Relaxed structures: PbTiO3/Ba0.5Sr0.5TiO3 on KTaO3(001)

Each layer is strained to the substrate's lattice, and an alloy is one ordered cell. In a superlattice, the layers' middles were held while the interfaces relaxed.

A superlattice of the two layers (Ba5O72Pb13Sr6Ti24), relaxed in r2SCAN:
120
Lattice="5.643 0 0 0 5.643 0 0 0 46.8414" pbc="T T T"
Ti 2.841 2.817 0.003
Ti 5.639 5.638 0.003
O 4.257 1.427 0.054
O 4.258 4.207 0.054
Sr 0.007 2.819 1.981
O 2.785 2.818 1.965
O 0.026 5.64 1.966
Ba 2.82 5.64 1.957
O 1.387 1.431 3.936
O 4.254 1.431 3.913
Ti 2.817 2.819 3.925
O 1.387 4.207 3.937
O 4.255 4.207 3.914
Ti 0 5.641 3.925
O 2.829 2.82 5.885
Sr 5.641 2.821 5.888
Ba 2.822 5.642 5.885
O 5.636 5.642 5.885
Ti 0 0 7.845
O 1.389 1.433 7.844
O 4.255 1.433 7.847
Ti 2.821 2.821 7.845
O 1.388 4.21 7.844
O 4.254 4.21 7.847
O 0.002 0 9.807
Ba 2.822 0 9.807
Sr 0 2.822 9.807
O 2.819 2.822 9.807
Ti 0 0 11.768
O 1.389 1.433 11.769
O 4.255 1.433 11.766
Ti 2.821 2.821 11.768
O 1.388 4.21 11.77
O 4.254 4.21 11.767
Ba 2.821 0 13.729
O 5.641 0 13.729
Sr 0 2.821 13.729
O 2.824 2.821 13.729
Ti 0 0 15.694
O 1.387 1.433 15.685
O 4.254 1.433 15.703
Ti 2.816 2.821 15.694
O 1.387 4.21 15.685
O 4.254 4.21 15.703
Sr 0.001 2.821 17.643
O 0.021 0 17.657
Ba 2.821 0 17.669
O 2.789 2.821 17.657
Ti 0.005 0 19.623
O 4.257 1.436 19.59
Ti 2.839 2.821 19.623
O 4.257 4.207 19.589
O 1.395 1.426 19.661
O 1.395 4.217 19.662
Sr 5.634 2.821 21.544
Pb 2.822 0 21.581
O 5.56 0 21.563
O 2.902 2.821 21.563
O 1.4 1.416 23.413
O 1.4 4.226 23.413
Ti 0.021 0 23.499
Ti 2.818 2.821 23.5
O 4.235 1.419 23.56
O 4.235 4.224 23.56
Pb 5.621 2.821 25.441
O 0.113 0 25.451
Pb 2.842 0 25.457
O 2.705 2.821 25.451
O 4.229 1.409 27.299
O 4.23 4.233 27.299
Ti 5.639 0 27.398
Ti 2.822 2.821 27.397
O 1.41 1.41 27.495
O 1.411 4.233 27.495
Pb 2.802 0 29.345
O 5.504 0 29.345
Pb 0.018 2.821 29.343
O 2.959 2.822 29.345
O 1.41 1.411 31.181
O 1.411 4.233 31.181
Ti 0 0 31.293
Ti 2.821 2.821 31.293
O 4.232 1.41 31.405
O 4.233 4.232 31.405
O 0.147 0 33.236
Pb 2.841 0.001 33.236
O 2.675 2.821 33.236
Pb 5.624 2.822 33.236
O 4.232 1.41 35.068
O 4.233 4.232 35.068
Ti 0 0 35.18
Ti 2.821 2.821 35.18
O 1.41 1.411 35.292
O 1.411 4.233 35.292
O 5.496 0 37.123
Pb 0.019 2.821 37.123
O 2.968 2.822 37.123
Pb 2.802 5.642 37.123
O 1.41 1.41 38.966
O 1.412 4.232 38.966
Ti 2.826 2.819 39.066
Ti 5.638 5.641 39.066
O 4.231 1.407 39.168
O 4.235 4.228 39.168
O 2.701 2.818 41.01
Pb 5.631 2.818 41.018
O 0.12 5.639 41.01
Pb 2.831 5.639 41.009
O 4.233 1.406 42.877
O 4.223 4.237 42.877
O 1.422 1.395 43.032
Ti 2.821 2.817 42.954
O 1.412 4.229 43.032
Ti 0.009 5.638 42.955
O 2.905 2.817 44.901
Pb 2.811 5.638 44.856
O 5.56 5.638 44.901
Pb 0.016 2.817 44.951
O 1.403 1.418 46.814
O 1.403 4.216 46.814
